Relaxed structures: P4/mmm MnGa(001) on Pm-3m KTaO3(100)

4 cells of MnGa(001) on 2 of KTaO3(100), with [010] along [011]; the film is strained by +1.8% and +1.8% in the plane and −2.0% along its normal. The learned potential PET-MAD placed the film on the substrate, for up to three pairs of terminations. DFT then relaxed up to 6 Å on each side of the interface, with the rest of the substrate held and the rest of the film rigid, and the same atoms of each slab alone.

The interface (16 Ga, 10 K, 16 Mn, 30 O and 10 Ta atoms), relaxed in r2SCAN+rVV10:
82
Lattice="3.982 3.982 0 -3.982 3.982 0 0 0 48" pbc="T T F"
K 3.977 3.984 6.668
O -1.988 5.972 6.812
Ta -1.99 5.973 8.592
O -0.054 1.966 8.73
O -2.013 3.926 8.732
O 2.012 4.031 8.735
O 0.053 5.991 8.735
Ta -1.99 1.99 9.007
K -3.981 3.98 10.829
K 0 3.981 10.805
O -1.991 5.971 10.899
O 1.992 5.971 10.852
Ta -1.991 1.991 12.86
O 0 1.991 12.86
Ta 1.991 1.991 12.86
O -1.991 3.982 12.86
O 1.991 3.982 12.86
O 0 5.973 12.86
K 0 0 14.851
O -1.991 1.991 14.851
O 1.991 1.991 14.851
K 0 3.982 14.851
Ta -1.991 1.991 16.843
O 0 1.991 16.843
Ta 1.991 1.991 16.843
O -1.991 3.982 16.843
O 1.991 3.982 16.843
O 0 5.973 16.843
K 0 0 18.834
O -1.991 1.991 18.834
O 1.991 1.991 18.834
K 0 3.982 18.834
Ta -1.991 1.991 20.825
O 0 1.991 20.825
Ta 1.991 1.991 20.825
O -1.991 3.982 20.825
O 1.991 3.982 20.825
O 0 5.973 20.825
K 0 0 22.844
O -1.991 1.991 22.826
O 1.991 1.991 22.819
K 0 3.982 22.803
Ta 1.992 1.991 24.669
Ta -1.99 1.991 24.928
O 0.037 2.004 24.855
O 1.978 3.945 24.853
O -1.976 4.018 24.854
O -0.035 5.959 24.853
K 0.002 3.982 26.57
O 1.99 5.972 26.797
Mn 1.98 5.968 28.748
Mn 3.964 3.97 28.882
Mn 1.98 1.985 29.011
Mn -0.016 3.974 29.302
Ga -0.045 1.919 30.722
Ga -2.07 3.943 30.723
Ga 2.04 4.006 30.724
Ga 0.018 6.029 30.724
Mn 1.977 1.983 32.471
Mn -0.014 3.974 32.461
Mn 3.968 3.974 32.517
Mn 1.977 5.965 32.514
Ga -0.014 1.983 34.245
Ga -2.005 3.974 34.245
Ga 1.977 3.974 34.245
Ga -0.014 5.965 34.245
Mn 1.977 1.983 36.03
Mn -0.014 3.974 36.03
Mn 3.968 3.974 36.03
Mn 1.977 5.965 36.03
Ga -0.014 1.983 37.814
Ga -2.005 3.974 37.814
Ga 1.977 3.974 37.814
Ga -0.014 5.965 37.814
Mn 1.977 1.983 39.599
Mn -0.014 3.974 39.599
Mn 3.968 3.974 39.599
Mn 1.977 5.965 39.599
Ga -0.014 1.983 41.384
Ga -2.005 3.974 41.384
Ga 1.977 3.974 41.384
Ga -0.014 5.965 41.384

The strained slab of P4/mmm MnGa(001) alone (16 Ga and 16 Mn atoms), relaxed in r2SCAN+rVV10:
32
Lattice="3.982 3.982 0 -3.982 3.982 0 0 0 25.6" pbc="T T F"
Mn 1.977 1.982 6.621
Mn -0.014 3.973 6.621
Mn 3.968 3.973 6.621
Mn 1.977 5.964 6.621
Ga -0.014 1.982 8.367
Ga -2.005 3.973 8.367
Ga 1.977 3.973 8.367
Ga -0.014 5.964 8.367
Mn 1.977 1.982 10.138
Mn -0.014 3.973 10.138
Mn 3.968 3.973 10.138
Mn 1.977 5.964 10.138
Ga -0.014 1.982 11.908
Ga -2.005 3.973 11.908
Ga 1.977 3.973 11.908
Ga -0.014 5.964 11.908
Mn 1.977 1.982 13.692
Mn -0.014 3.973 13.692
Mn 3.968 3.973 13.692
Mn 1.977 5.964 13.692
Ga -0.014 1.982 15.477
Ga -2.005 3.973 15.477
Ga 1.977 3.973 15.477
Ga -0.014 5.964 15.477
Mn 1.977 1.982 17.262
Mn -0.014 3.973 17.262
Mn 3.968 3.973 17.262
Mn 1.977 5.964 17.262
Ga -0.014 1.982 19.047
Ga -2.005 3.973 19.047
Ga 1.977 3.973 19.047
Ga -0.014 5.964 19.047

The interface (16 Ga, 10 K, 16 Mn, 30 O and 10 Ta atoms), relaxed in r2SCAN+rVV10:
82
Lattice="3.982 3.982 0 -3.982 3.982 0 0 0 50.4" pbc="T T F"
K 3.977 3.984 7.383
O -1.988 5.972 7.526
Ta -1.99 5.973 9.306
O -0.054 1.966 9.444
O -2.013 3.926 9.447
O 2.012 4.031 9.45
O 0.053 5.991 9.449
Ta -1.99 1.99 9.721
K -3.981 3.98 11.543
K 0 3.981 11.519
O -1.991 5.971 11.614
O 1.992 5.971 11.566
Ta -1.991 1.991 13.575
O 0 1.991 13.575
Ta 1.991 1.991 13.575
O -1.991 3.982 13.575
O 1.991 3.982 13.575
O 0 5.973 13.575
K 0 0 15.566
O -1.991 1.991 15.566
O 1.991 1.991 15.566
K 0 3.982 15.566
Ta -1.991 1.991 17.557
O 0 1.991 17.557
Ta 1.991 1.991 17.557
O -1.991 3.982 17.557
O 1.991 3.982 17.557
O 0 5.973 17.557
K 0 0 19.548
O -1.991 1.991 19.548
O 1.991 1.991 19.548
K 0 3.982 19.548
Ta -1.991 1.991 21.539
O 0 1.991 21.539
Ta 1.991 1.991 21.539
O -1.991 3.982 21.539
O 1.991 3.982 21.539
O 0 5.973 21.539
O -1.991 1.992 23.512
O -1.989 5.971 23.546
K 0 0.001 23.587
K -0.001 3.983 23.559
Ta 1.989 1.995 25.389
O 0.049 2.015 25.645
O 1.97 3.935 25.645
O -1.973 4.032 25.657
O -0.048 5.956 25.656
Ta -1.991 1.993 25.786
O -1.974 1.975 27.581
K -0.016 4 27.579
Ga 2.791 5.168 30.497
Ga 0.765 7.195 30.503
Ga 0.828 3.152 30.61
Ga -1.233 5.213 30.559
Mn 0.783 1.187 32.338
Mn -1.208 3.19 32.265
Mn 2.792 3.196 32.339
Mn 0.788 5.186 32.266
Ga 0.779 3.199 34.059
Ga -1.192 5.17 34.064
Ga 2.769 5.192 34.06
Ga 0.801 7.16 34.063
Mn 0.79 1.198 35.837
Mn -1.202 3.189 35.837
Mn 2.781 3.189 35.837
Mn 0.79 5.18 35.837
Ga 0.79 3.189 37.622
Ga -1.202 5.18 37.622
Ga 2.781 5.18 37.622
Ga 0.79 7.171 37.622
Mn 0.79 1.198 39.407
Mn -1.202 3.189 39.407
Mn 2.781 3.189 39.407
Mn 0.79 5.18 39.407
Ga 0.79 3.189 41.192
Ga -1.202 5.18 41.192
Ga 2.781 5.18 41.192
Ga 0.79 7.171 41.192
Mn 0.79 1.198 42.976
Mn -1.202 3.189 42.976
Mn 2.781 3.189 42.976
Mn 0.79 5.18 42.976

The strained slab of P4/mmm MnGa(001) alone (16 Ga and 16 Mn atoms), relaxed in r2SCAN+rVV10:
32
Lattice="3.982 3.982 0 -3.982 3.982 0 0 0 25.6" pbc="T T F"
Ga 0.79 3.188 6.553
Ga -1.201 5.179 6.553
Ga 2.781 5.179 6.553
Ga 0.79 7.17 6.553
Mn 0.79 1.197 8.338
Mn -1.201 3.188 8.338
Mn 2.781 3.188 8.338
Mn 0.79 5.179 8.338
Ga 0.79 3.188 10.123
Ga -1.201 5.179 10.123
Ga 2.781 5.179 10.123
Ga 0.79 7.17 10.123
Mn 0.79 1.197 11.908
Mn -1.201 3.188 11.908
Mn 2.781 3.188 11.908
Mn 0.79 5.179 11.908
Ga 0.79 3.188 13.692
Ga -1.201 5.179 13.692
Ga 2.781 5.179 13.692
Ga 0.79 7.17 13.692
Mn 0.79 1.197 15.477
Mn -1.201 3.188 15.477
Mn 2.781 3.188 15.477
Mn 0.79 5.179 15.477
Ga 0.79 3.188 17.262
Ga -1.201 5.179 17.262
Ga 2.781 5.179 17.262
Ga 0.79 7.17 17.262
Mn 0.79 1.197 19.047
Mn -1.201 3.188 19.047
Mn 2.781 3.188 19.047
Mn 0.79 5.179 19.047
